Relaxed structures from a DFT study of an O vacancy holding one H in amorphous In-Ga-Zn oxide (In:Ga:Zn = 2:1:1)

They can include metastable forms and reference structures, such as a clean host or a free molecule. Learned potentials proposed many of the starting structures, and made any amorphous part.

A periodic cell (Ga18HIn36O98Zn18, charge -1), relaxed in r2SCAN:
171
Lattice="12.999 0 0 0 12.999 0 0 0 12.999" pbc="T T T"
O 4.335 7.582 0.022
O 1.348 2.939 0.077
In 6.613 0.519 0.163
Zn 0.809 1.085 0.17
In 10.144 4.648 0.203
O 9.69 9.554 0.364
O 7.907 11.85 0.373
O 0.667 10.311 0.534
In 3.44 2.562 0.591
O 10.957 12.399 0.65
In 0.526 4.715 0.781
In 6.494 3.761 0.913
In 10.488 1.362 1.01
O 4.502 4.378 1.043
O 8.328 4.892 1.027
In 2.381 11.712 0.984
In 0.047 8.234 1.134
O 5.338 1.683 1.296
O 11.675 3.338 1.418
O 12.342 6.259 1.533
Ga 7.991 6.697 1.65
Zn 5.566 10.71 1.7
O 8.43 1.028 1.762
Zn 3.785 7.971 1.814
O 0.711 12.849 1.752
In 12.189 11.264 1.902
O 1.9 7.745 1.994
O 7.619 8.699 2.02
Ga 8.366 12.141 2.171
O 3.953 11.874 2.331
O 9.688 6.95 2.388
In 9.686 9.12 2.454
O 11.813 9.241 2.451
O 2.907 1.964 2.697
O 1.598 4.782 2.718
Zn 4.628 0.772 2.89
O 6.609 6.504 2.932
O 4.864 9.165 2.865
O 9.805 11.301 2.918
O 6.723 11.754 2.893
O 11.013 1.251 3.048
O 7.017 3.683 2.974
Ga 11.836 2.882 3.221
Zn 1.405 0.703 3.322
In 11.325 6.217 3.367
Ga 1.707 6.551 3.387
In 7.895 1.955 3.577
Ga 6.403 8.313 3.621
Ga 2.12 3.334 3.705
Zn 3.849 10.636 3.894
O 0.463 2.378 4.038
O 11.152 4.296 4.089
Ga 6.887 5.107 4.136
O 12.51 11.369 4.084
O 0.117 6.841 4.243
O 5.949 1.185 4.305
H 7.379 9.38 4.292
O 3.195 6.802 4.383
In 10.695 12.671 4.411
O 8.569 0.177 4.622
O 9.81 8.9 4.622
O 2.259 12.72 4.685
O 2.556 9.668 4.918
Zn 11.507 9.807 4.963
O 9.033 2.799 5.137
In 6.701 12.172 5.051
O 2.895 3.609 5.308
O 5.58 4.505 5.287
O 8.184 5.791 5.311
O 4.769 11.599 5.334
Zn 3.83 5.314 5.391
O 5.734 7.772 5.353
Zn 8.678 10.241 5.543
In 1.156 11.101 5.479
Zn 5.456 2.601 5.584
Zn 9.221 7.434 5.746
O 10.905 6.427 5.757
In 10.091 4.424 5.938
O 11.598 0.598 6.05
Zn 12.906 2.001 5.967
Ga 12.643 7.078 6.007
In 3.738 8.242 5.977
O 10.326 11.217 5.956
Ga 3.563 12.827 6.014
O 12.669 8.892 6.207
In 8.566 1.323 6.488
Zn 6.732 6.613 6.563
O 4.289 1.364 6.747
Zn 2.713 2.67 7.022
O 11.859 3.386 7.035
Ga 6.761 9.68 6.994
O 1.329 1.407 7.052
O 6.879 2.452 7.067
O 3.713 6.357 7.12
O 7.16 12.802 7.114
O 0.694 6.169 7.166
O 2.683 11.746 7.219
O 8.046 8.16 7.27
O 0.042 11.409 7.263
Ga 11.283 12.179 7.348
O 5.097 9.081 7.648
O 9.057 4.358 7.739
O 2.382 8.85 7.802
Zn 0.529 9.543 7.824
O 9.821 0.575 7.923
O 6.371 5.456 8.024
Zn 11.287 1.934 8.246
Ga 7.278 3.869 8.152
In 5.742 0.942 8.376
O 2.563 4.028 8.438
In 12.965 4.676 8.402
In 4.474 4.88 8.548
In 2.217 6.903 8.538
In 1.301 12.888 8.476
In 3.639 10.43 8.612
O 7.313 10.435 8.695
O 10.373 10.983 8.654
In 8.565 12.152 8.825
O 12.222 0.281 8.993
O 5.328 2.981 9.12
O 11.189 5.514 9.154
O 4.806 12.144 9.24
In 8.405 8.743 9.393
Ga 9.657 4.501 9.509
Zn 5.277 7.805 9.459
O 12.968 9.202 9.593
O 7.321 0.509 9.843
O 2.546 1.036 9.79
O 10.448 2.778 9.824
O 0.336 3.225 9.843
Ga 11.316 9.9 9.788
O 7.899 3.653 9.912
O 0.786 6.258 9.911
O 1.982 11.349 9.898
O 3.961 6.389 9.957
O 7.058 7.384 10.136
O 10.305 8.4 10.12
In 2.327 2.992 10.292
O 4.796 9.527 10.329
In 6.213 11.155 10.63
Ga 11.632 12.872 10.686
In 8.678 1.869 10.831
In 11.483 6.734 10.781
Zn 5.885 3.268 10.937
O 9.775 12.95 10.896
In 3.432 12.625 11.034
O 8.129 10.269 11.096
O 9.383 5.573 11.156
O 2.388 8.485 11.209
O 11.807 11.072 11.195
In 11.941 2.988 11.319
In 0.996 10.074 11.327
Ga 7.583 6.129 11.406
Ga 1.402 6.985 11.49
O 3.869 3.422 11.574
O 5.369 12.628 11.829
O 12.403 1.047 11.872
O 6.179 5.021 11.857
Ga 4.066 9.162 12.038
O 11.918 4.936 12.118
O 12.797 7.831 12.061
O 7.074 2.349 12.263
In 4.133 5.587 12.316
O 3.061 10.769 12.289
In 9.737 11.307 12.304
O 9.984 2.628 12.44
O 2.011 5.691 12.581
O 2.693 0.539 12.854
O 7.747 7.204 12.869
In 7.607 9.251 12.944
O 5.657 10.006 12.898

A periodic cell (Ga18HIn36O98Zn18, charge -1), relaxed in HSE06:
171
Lattice="12.999 0 0 0 12.999 0 0 0 12.999" pbc="T T T"
O 4.322 7.573 0
In 6.586 0.512 0.143
Zn 0.817 1.074 0.146
O 1.349 2.923 0.209
In 10.176 4.558 0.242
O 9.65 9.584 0.36
O 7.907 11.892 0.369
O 0.692 10.305 0.472
In 3.438 2.54 0.614
O 10.965 12.399 0.648
In 0.532 4.726 0.785
In 6.509 3.767 0.925
In 2.397 11.708 0.942
In 10.476 1.341 1.044
O 4.512 4.346 1.045
O 8.348 4.917 0.967
In 0.047 8.223 1.088
O 5.329 1.649 1.293
O 11.621 3.329 1.443
O 12.325 6.256 1.523
Ga 8.007 6.707 1.652
Zn 5.584 10.649 1.738
O 0.737 12.824 1.732
O 8.451 1.029 1.797
Zn 3.761 7.966 1.792
In 12.219 11.261 1.867
O 1.875 7.751 1.998
O 7.598 8.741 2.049
Ga 8.364 12.149 2.172
O 11.801 9.264 2.337
O 3.945 11.841 2.292
O 9.664 6.988 2.438
In 9.678 9.153 2.449
O 2.929 1.989 2.725
O 1.569 4.814 2.727
Zn 4.656 0.748 2.907
O 7.095 3.686 2.948
O 6.595 6.441 2.863
O 4.862 9.116 2.898
O 9.795 11.319 2.931
O 6.746 11.716 2.907
O 11.038 1.247 3.062
Ga 11.825 2.892 3.241
Zn 1.408 0.749 3.275
In 11.299 6.202 3.343
Ga 1.632 6.576 3.403
In 7.932 1.961 3.595
Ga 2.119 3.372 3.704
Ga 6.356 8.179 3.651
Zn 3.84 10.644 3.879
O 0.46 2.412 4.029
O 11.125 4.304 4.094
Ga 6.871 5.093 4.125
O 12.515 11.356 4.056
O 0.033 6.888 4.231
O 6.011 1.209 4.292
In 10.727 12.677 4.415
O 3.04 6.825 4.483
H 7.485 8.877 4.493
O 9.843 8.962 4.603
O 8.601 0.184 4.651
O 2.202 12.822 4.709
O 2.522 9.733 4.906
Zn 11.549 9.818 5.001
In 6.719 12.184 5.046
O 9.033 2.804 5.168
O 5.563 4.464 5.24
O 4.744 11.775 5.173
O 2.862 3.686 5.303
O 8.149 5.79 5.303
O 5.565 7.5 5.274
Zn 3.871 5.377 5.398
Zn 8.759 10.332 5.51
In 1.158 11.182 5.455
Zn 5.494 2.586 5.599
Zn 9.142 7.469 5.623
O 10.835 6.438 5.757
In 10.06 4.449 5.944
In 3.712 8.289 5.948
Zn 12.918 2.03 5.97
Ga 12.573 7.063 6.01
O 10.398 11.245 5.968
Ga 3.551 12.892 5.99
O 11.631 0.608 6.05
O 12.628 8.858 6.266
In 8.556 1.319 6.497
Zn 6.7 6.634 6.578
O 4.302 1.398 6.754
Ga 6.805 9.819 6.941
Zn 2.714 2.707 6.975
O 1.317 1.464 7.1
O 6.901 2.459 7.106
O 11.847 3.407 7.052
O 0.646 6.132 7.133
O 7.145 12.811 7.123
O 3.755 6.391 7.193
O 7.955 8.218 7.231
O 0.074 11.418 7.246
O 2.702 11.804 7.198
O 5.041 9.445 7.254
Ga 11.317 12.201 7.36
O 9.066 4.376 7.76
O 2.403 8.848 7.801
Zn 0.551 9.555 7.818
O 9.823 0.58 7.908
O 6.371 5.44 8.031
Zn 11.284 1.933 8.231
Ga 7.296 3.876 8.186
In 5.757 0.952 8.384
O 2.611 4.027 8.425
In 12.941 4.684 8.424
In 2.188 6.883 8.445
In 3.676 10.452 8.531
In 1.319 12.903 8.461
In 4.492 4.875 8.57
O 7.34 10.456 8.673
O 10.381 11.006 8.658
In 8.585 12.176 8.847
O 12.229 0.268 8.982
O 5.348 2.975 9.156
O 11.199 5.523 9.214
O 4.83 12.127 9.245
In 8.371 8.737 9.354
Ga 9.678 4.489 9.519
O 12.967 9.246 9.595
O 7.346 0.544 9.831
O 2.558 1.026 9.786
O 10.463 2.771 9.831
Ga 11.299 9.896 9.786
O 0.375 3.261 9.866
O 7.932 3.674 9.943
O 0.866 6.237 9.851
Zn 5.303 7.588 9.928
O 2.012 11.351 9.861
O 3.977 6.241 10.109
O 10.269 8.402 10.084
In 2.371 2.985 10.236
O 7.154 7.307 10.177
O 4.824 9.441 10.285
In 6.2 11.121 10.618
Ga 11.625 12.858 10.672
In 8.682 1.876 10.845
In 11.367 6.72 10.86
O 9.77 12.947 10.889
Zn 5.871 3.266 10.977
In 3.447 12.624 11.011
O 8.086 10.255 11.094
O 9.432 5.556 11.204
O 2.367 8.48 11.24
O 11.769 11.067 11.195
In 11.96 2.965 11.303
In 1.022 10.092 11.282
Ga 1.39 6.961 11.444
Ga 7.644 6.074 11.494
O 3.843 3.385 11.598
O 12.436 1.033 11.826
O 5.382 12.609 11.797
O 6.196 5.012 11.905
O 12.764 7.756 12.035
Ga 4.047 9.169 12.032
O 11.925 4.877 12.142
O 3.08 10.781 12.244
O 7.08 2.341 12.284
In 4.105 5.544 12.342
In 9.722 11.323 12.304
O 10 2.572 12.445
O 1.989 5.698 12.582
O 2.698 0.528 12.828
O 7.755 7.229 12.891
O 5.643 9.99 12.898
In 7.594 9.262 12.964

A periodic cell (Ga18HIn36O98Zn18, charge +1), relaxed in r2SCAN:
171
Lattice="12.999 0 0 0 12.999 0 0 0 12.999" pbc="T T T"
In 6.501 0.429 0.086
O 7.758 7.163 0.074
O 4.329 7.593 0.071
In 7.519 9.206 0.063
Zn 0.801 1.121 0.221
In 10.329 4.701 0.216
O 7.901 11.883 0.286
O 9.544 9.511 0.47
In 3.447 2.564 0.592
O 0.611 10.257 0.593
In 0.55 4.674 0.721
O 10.878 12.283 0.764
In 10.627 1.312 0.867
In 6.555 3.584 1.017
O 4.582 4.312 1.131
O 8.497 4.703 1.13
In 12.87 8.141 1.145
In 2.278 11.642 1.07
O 5.279 1.595 1.261
O 11.886 3.178 1.341
O 12.037 6.099 1.418
O 8.555 1.12 1.636
Ga 8.063 6.42 1.724
Zn 5.505 10.664 1.735
Zn 3.579 7.981 1.795
O 0.632 12.862 1.799
O 1.727 7.658 1.976
In 12.184 11.201 1.977
Ga 8.364 12.279 2.071
O 7.405 8.974 2.342
O 3.863 11.77 2.387
O 11.699 9.189 2.475
O 2.829 2 2.641
O 9.538 7.015 2.62
In 9.558 9.168 2.559
O 6.58 12.065 2.593
O 1.523 4.768 2.696
Zn 4.535 0.71 2.827
O 6.579 6.321 2.858
O 4.718 9.12 2.853
O 9.627 11.344 3.024
O 10.827 1.377 3.084
O 7.116 3.454 3.087
Ga 11.909 2.895 3.17
Zn 1.439 0.689 3.338
In 11.252 6.16 3.38
Ga 1.687 6.518 3.426
In 8.732 2.211 3.45
Ga 6.187 8.099 3.465
Ga 2.096 3.342 3.703
O 10.922 4.2 3.931
Zn 3.8 10.632 3.989
O 0.447 2.357 4.056
Ga 6.867 4.951 4.149
O 12.476 11.358 4.134
O 0.068 6.764 4.226
O 3.213 6.833 4.352
In 10.674 12.687 4.432
O 8.485 0.36 4.532
O 5.217 0.844 4.607
O 9.66 8.973 4.695
In 6.663 12.168 4.732
O 2.362 12.739 4.683
O 2.493 9.674 4.968
Zn 11.43 9.819 5.08
O 5.842 7.825 5.25
O 2.79 3.669 5.327
O 5.513 4.425 5.264
O 8.123 5.737 5.282
Zn 8.584 10.475 5.348
O 9.115 2.787 5.378
Zn 3.796 5.331 5.396
Zn 5.394 2.524 5.601
Zn 9.181 7.358 5.567
In 1.201 11.211 5.553
O 4.878 11.386 5.61
O 10.877 6.366 5.675
Ga 3.764 12.924 5.938
Zn 12.868 2.024 5.961
In 10.136 4.412 6.044
Ga 12.612 7.014 6.003
In 3.809 8.332 5.994
O 10.285 11.258 5.976
O 11.607 0.586 6.069
O 12.516 8.8 6.271
In 8.418 1.196 6.489
Zn 6.685 6.555 6.498
H 7.633 8.757 6.943
O 4.2 1.446 6.953
O 11.83 3.392 7.04
O 6.89 12.682 7.035
O 6.855 2.42 7.104
Zn 2.662 2.723 7.056
O 0.677 6.093 7.142
O 3.761 6.422 7.103
O 1.219 1.538 7.16
O 2.692 11.868 7.2
O 8.141 8.001 7.285
O 0.027 11.385 7.297
Ga 5.969 10.997 7.368
Ga 11.267 12.16 7.362
O 4.979 9.395 7.515
O 9.004 4.481 7.79
O 2.273 8.805 7.799
Zn 0.424 9.488 7.813
O 9.757 0.5 7.884
O 6.352 5.473 8.01
Zn 11.219 1.886 8.194
Ga 7.263 3.874 8.194
In 0.002 4.599 8.417
In 5.691 1.023 8.458
O 2.546 4.084 8.5
In 2.194 6.849 8.492
In 1.317 12.956 8.473
In 4.469 4.893 8.551
In 3.415 10.377 8.645
O 7.391 10.497 8.617
O 10.399 10.968 8.694
O 5.033 11.902 8.879
O 12.207 0.272 9.036
O 11.22 5.47 9.146
In 8.668 12.162 9.068
O 5.395 3.065 9.165
In 8.376 8.756 9.373
Ga 9.66 4.52 9.532
O 12.96 9.178 9.632
O 7.352 0.622 9.791
O 2.654 1.032 9.819
O 10.419 2.755 9.778
O 0.368 3.116 9.819
Zn 5.283 7.655 9.805
Ga 11.303 9.857 9.812
O 0.793 6.244 9.921
O 7.908 3.732 9.977
O 3.921 6.333 10.018
O 1.947 11.366 9.952
O 10.278 8.367 10.111
O 7.114 7.394 10.283
O 4.748 9.461 10.336
In 2.343 2.999 10.376
In 6.175 11.03 10.609
In 11.545 6.726 10.727
Ga 11.625 12.825 10.714
In 8.672 1.931 10.881
O 9.757 12.92 10.932
Zn 5.922 3.339 10.994
O 8.094 10.202 11.103
O 9.465 5.602 11.247
O 2.376 8.482 11.232
In 3.298 12.6 11.165
In 11.941 2.938 11.254
O 11.76 11.024 11.253
In 0.938 10.018 11.387
Ga 7.672 6.123 11.533
Ga 1.445 6.947 11.496
O 3.929 3.441 11.612
O 5.322 12.642 11.583
O 12.296 0.996 11.992
O 12.052 4.886 12.028
O 6.249 5.043 11.976
O 12.815 7.799 12.074
Ga 4.016 9.154 12.07
O 7.046 2.299 12.291
In 9.716 11.228 12.335
O 10.039 2.689 12.414
In 4.196 5.554 12.441
O 3.014 10.745 12.357
O 2.063 5.701 12.637
O 1.413 2.93 12.881
O 5.631 10.032 12.88
O 2.657 0.48 12.965

A periodic cell (Ga18HIn36O98Zn18, charge +1), relaxed in HSE06:
171
Lattice="12.999 0 0 0 12.999 0 0 0 12.999" pbc="T T T"
In 7.518 9.209 0.03
O 4.304 7.581 0.126
O 1.394 2.918 0.232
Zn 0.76 1.124 0.302
O 7.886 12.025 0.293
O 9.498 9.599 0.455
O 0.58 10.292 0.597
In 3.432 2.542 0.65
O 10.906 12.363 0.721
In 0.479 4.68 0.756
In 10.582 1.372 0.921
O 8.391 4.725 1.049
In 6.607 3.427 1.119
In 2.252 11.631 1.096
O 4.696 4.244 1.181
In 12.923 8.188 1.175
O 5.303 1.537 1.26
O 11.824 3.1 1.387
O 12.243 6.203 1.513
O 8.571 1.2 1.731
Ga 8.039 6.46 1.668
Zn 5.497 10.679 1.736
Zn 3.622 7.969 1.887
O 0.638 12.834 1.868
O 1.756 7.753 2.031
In 12.146 11.246 1.978
Ga 8.327 12.355 2.098
O 7.457 8.881 2.302
O 11.684 9.246 2.436
O 3.845 11.745 2.4
O 9.586 6.986 2.508
In 9.572 9.166 2.526
O 2.902 1.952 2.713
O 1.549 4.762 2.713
O 6.586 12.023 2.655
Zn 4.598 0.647 2.846
O 6.598 6.326 2.857
O 4.776 9.151 2.89
O 9.637 11.389 2.978
O 7.227 3.446 3.136
O 10.835 1.352 3.185
Ga 11.943 2.847 3.19
In 11.271 6.117 3.337
Zn 1.5 0.659 3.383
Ga 1.68 6.516 3.396
Ga 6.226 8.102 3.466
In 8.817 2.22 3.569
Ga 2.111 3.325 3.682
O 10.968 4.169 3.965
Zn 3.796 10.624 4.002
O 0.479 2.328 4.081
Ga 6.89 4.955 4.139
O 0.081 6.728 4.242
O 3.266 6.835 4.234
O 12.479 11.341 4.16
In 10.666 12.655 4.468
O 8.491 0.369 4.595
O 5.253 0.759 4.64
O 9.671 8.955 4.654
O 2.386 12.651 4.724
In 6.693 12.101 4.786
O 2.528 9.656 5.016
Zn 11.436 9.8 5.059
O 5.524 4.372 5.199
O 2.822 3.664 5.29
Zn 3.83 5.325 5.29
O 8.101 5.767 5.276
O 5.865 7.88 5.252
Zn 8.601 10.441 5.359
O 9.104 2.819 5.509
Zn 5.374 2.482 5.581
Zn 9.217 7.341 5.563
In 1.191 11.156 5.584
O 10.896 6.347 5.657
O 4.9 11.32 5.726
Zn 12.892 1.977 5.984
Ga 12.625 6.998 5.995
In 3.838 8.307 5.967
O 10.296 11.233 5.992
Ga 3.767 12.858 5.993
O 11.596 0.571 6.109
In 10.271 4.385 6.061
O 12.517 8.782 6.263
In 8.358 1.185 6.528
Zn 6.709 6.603 6.477
O 4.197 1.405 6.943
H 7.678 8.78 6.916
Zn 2.671 2.711 6.978
O 3.772 6.419 6.973
O 11.896 3.379 7.089
O 6.896 12.697 7.116
O 1.241 1.52 7.192
O 6.806 2.443 7.168
O 0.637 6.109 7.202
O 2.662 11.826 7.24
O 8.17 8.023 7.264
O 0.013 11.346 7.327
Ga 5.937 10.966 7.405
Ga 11.262 12.155 7.376
O 4.984 9.262 7.653
O 9.121 4.635 7.787
O 2.236 8.821 7.833
Zn 0.383 9.443 7.845
O 9.716 0.538 7.912
O 6.373 5.415 7.923
Ga 7.434 3.938 8.027
Zn 11.198 1.878 8.208
O 2.556 4.132 8.381
In 2.238 6.841 8.431
In 5.65 1.028 8.499
In 0.083 4.564 8.474
In 4.505 4.914 8.497
In 1.285 12.922 8.481
O 7.383 10.49 8.594
In 3.366 10.371 8.692
O 10.357 11 8.68
O 5.005 11.874 8.849
O 12.193 0.267 9.033
In 8.621 12.174 9.044
O 11.313 5.488 9.236
O 4.963 2.935 9.288
Zn 5.213 7.907 9.385
In 8.361 8.786 9.358
Ga 9.701 4.576 9.546
O 12.812 9.042 9.646
O 3.922 6.489 9.744
O 2.628 0.912 9.818
O 10.471 2.828 9.791
O 7.835 3.577 9.807
Ga 11.236 9.936 9.834
O 7.292 0.556 9.866
O 0.552 3.19 9.933
O 0.869 6.296 9.944
O 1.858 11.295 9.993
O 10.235 8.42 10.111
In 2.626 2.927 10.155
O 6.99 7.518 10.157
In 11.845 7.033 10.431
O 4.695 9.555 10.37
In 6.148 11.053 10.593
Ga 11.635 12.857 10.734
In 8.671 1.919 10.82
Zn 5.891 3.352 10.948
O 9.763 12.934 10.899
O 9.205 5.541 11.119
O 8.067 10.275 11.096
O 2.406 8.489 11.243
O 11.769 11.048 11.241
In 3.201 12.532 11.221
In 12.028 2.965 11.255
Ga 7.477 6.226 11.396
In 0.91 9.95 11.434
Ga 1.547 6.932 11.543
O 5.231 12.623 11.546
O 3.854 3.419 11.723
O 6.062 5.145 11.7
O 12.355 1.031 11.951
O 11.948 4.854 12.119
O 12.912 7.842 12.09
Ga 4.031 9.133 12.093
O 7.037 2.339 12.267
O 9.996 2.623 12.361
O 3.005 10.712 12.419
In 9.667 11.322 12.354
In 4.201 5.512 12.591
O 2.083 5.679 12.693
In 6.443 0.456 12.943
In 10.061 4.669 12.909
O 5.646 10.03 12.901
O 2.612 0.454 12.993
O 7.707 7.17 12.987
